Relaxed surfaces of Zr3NiO (Cmcm)

Miller indices refer to the conventional cell with roughly a = 3.3 Å, b = 10.9 Å, c = 8.8 Å. A slab's termination, or an adsorbate's site, needn't be the most stable one. Unless it was free, the lattice is the bulk crystal's, which may come from another functional.

A (010) slab (4 Ni, 4 O and 12 Zr atoms), relaxed in r2SCAN with the first 10 atoms held:
20
Lattice="3.3337 0 0 0 8.7904 0 0 0 25.2239" pbc="T T F"
O 0 4.585 6.537
O 0 8.6 6.537
Zr 0 6.593 7.108
Zr 1.667 0.558 7.564
Zr 1.667 3.837 7.564
Ni 0 2.198 8.932
Ni 1.667 6.593 9.003
Zr 0 4.919 10.243
Zr 0 8.267 10.243
Zr 1.667 2.198 11.002
O 1.667 0 11.661
O 1.667 4.395 11.661
Zr 1.667 6.593 12.44
Zr 0 0.476 13.199
Zr 0 3.919 13.199
Ni 1.667 2.198 14.236
Ni 0 6.593 14.597
Zr 1.667 4.914 15.668
Zr 1.667 8.271 15.668
Zr 0 2.198 16.122

A (010) slab (4 Ni, 4 O and 12 Zr atoms), relaxed in r2SCAN with the first 10 atoms held:
20
Lattice="3.3337 0 0 0 8.7904 0 0 0 25.2239" pbc="T T F"
Zr 0 2.198 6.551
Zr 1.667 4.912 7.048
Zr 1.667 8.274 7.048
Ni 0 6.593 8.131
Ni 1.667 2.198 8.44
Zr 0 0.523 9.523
Zr 0 3.872 9.523
Zr 1.667 6.593 10.282
O 1.667 0 11.002
O 1.667 4.395 11.002
Zr 1.667 2.198 11.707
Zr 0 4.924 12.45
Zr 0 8.261 12.45
Ni 1.667 6.593 13.71
Ni 0 2.198 13.777
Zr 1.667 0.558 15.139
Zr 1.667 3.838 15.139
Zr 0 6.593 15.597
O 0 4.585 16.166
O 0 8.601 16.166

A (010) slab with H added as an adsorbate (1 H, 8 Ni, 8 O and 24 Zr atoms), relaxed in r2SCAN with the first 20 atoms held:
41
Lattice="6.6673 0 0 0 8.7904 0 0 0 25.2239" pbc="T T F"
O 0 4.585 6.537
O 3.334 4.585 6.537
O 0 8.6 6.537
O 3.334 8.6 6.537
Zr 0 6.593 7.108
Zr 3.334 6.593 7.108
Zr 1.667 0.558 7.564
Zr 5 0.558 7.564
Zr 1.667 3.837 7.564
Zr 5 3.837 7.564
Ni 0 2.198 8.932
Ni 3.334 2.198 8.932
Ni 1.667 6.593 9.003
Ni 5 6.593 9.003
Zr 0 4.919 10.243
Zr 3.334 4.919 10.243
Zr 0 8.267 10.243
Zr 3.334 8.267 10.243
Zr 1.667 2.198 11.002
Zr 5 2.198 11.002
O 5 0.003 11.661
O 1.667 4.394 11.664
O 5 4.395 11.67
O 1.667 8.789 11.659
Zr 1.667 6.593 12.444
Zr 5 6.599 12.426
Zr 0.001 0.472 13.195
Zr 3.333 0.472 13.195
Zr 3.338 3.916 13.211
Zr 6.663 3.916 13.211
Ni 1.667 2.198 14.201
Ni 5 2.198 14.265
Ni 3.359 6.571 14.587
Ni 6.642 6.571 14.587
Zr 5 8.258 15.622
Zr 1.667 4.924 15.674
Zr 5 4.919 15.707
Zr 1.667 8.271 15.674
Zr 0.054 2.198 16.131
Zr 3.28 2.198 16.131
H 1.667 1.088 17.039

A (010) slab with H added as an adsorbate (1 H, 8 Ni, 8 O and 24 Zr atoms), relaxed in r2SCAN with the first 20 atoms held:
41
Lattice="6.6673 0 0 0 8.7904 0 0 0 25.2239" pbc="T T F"
O 0 4.585 6.537
O 3.334 4.585 6.537
O 0 8.6 6.537
O 3.334 8.6 6.537
Zr 0 6.593 7.108
Zr 3.334 6.593 7.108
Zr 1.667 0.558 7.564
Zr 5 0.558 7.564
Zr 1.667 3.837 7.564
Zr 5 3.837 7.564
Ni 0 2.198 8.932
Ni 3.334 2.198 8.932
Ni 1.667 6.593 9.003
Ni 5 6.593 9.003
Zr 0 4.919 10.243
Zr 3.334 4.919 10.243
Zr 0 8.267 10.243
Zr 3.334 8.267 10.243
Zr 1.667 2.198 11.002
Zr 5 2.198 11.002
O 1.674 0.01 11.67
O 4.994 0.01 11.67
O 1.677 4.4 11.662
O 4.991 4.4 11.662
Zr 1.694 6.599 12.437
Zr 4.973 6.599 12.437
Zr 0 0.432 13.204
Zr 3.334 0.525 13.225
Zr 3.334 3.866 13.199
Zr 0 3.968 13.166
Ni 1.495 2.21 14.27
Ni 5.173 2.21 14.27
Ni 0 6.543 14.575
Ni 3.334 6.566 14.595
Zr 1.679 4.939 15.648
Zr 4.988 4.939 15.648
Zr 1.631 8.284 15.709
Zr 5.036 8.284 15.709
Zr 3.334 2.182 15.975
Zr 0 2.071 16.298
H 0 0.095 16.975
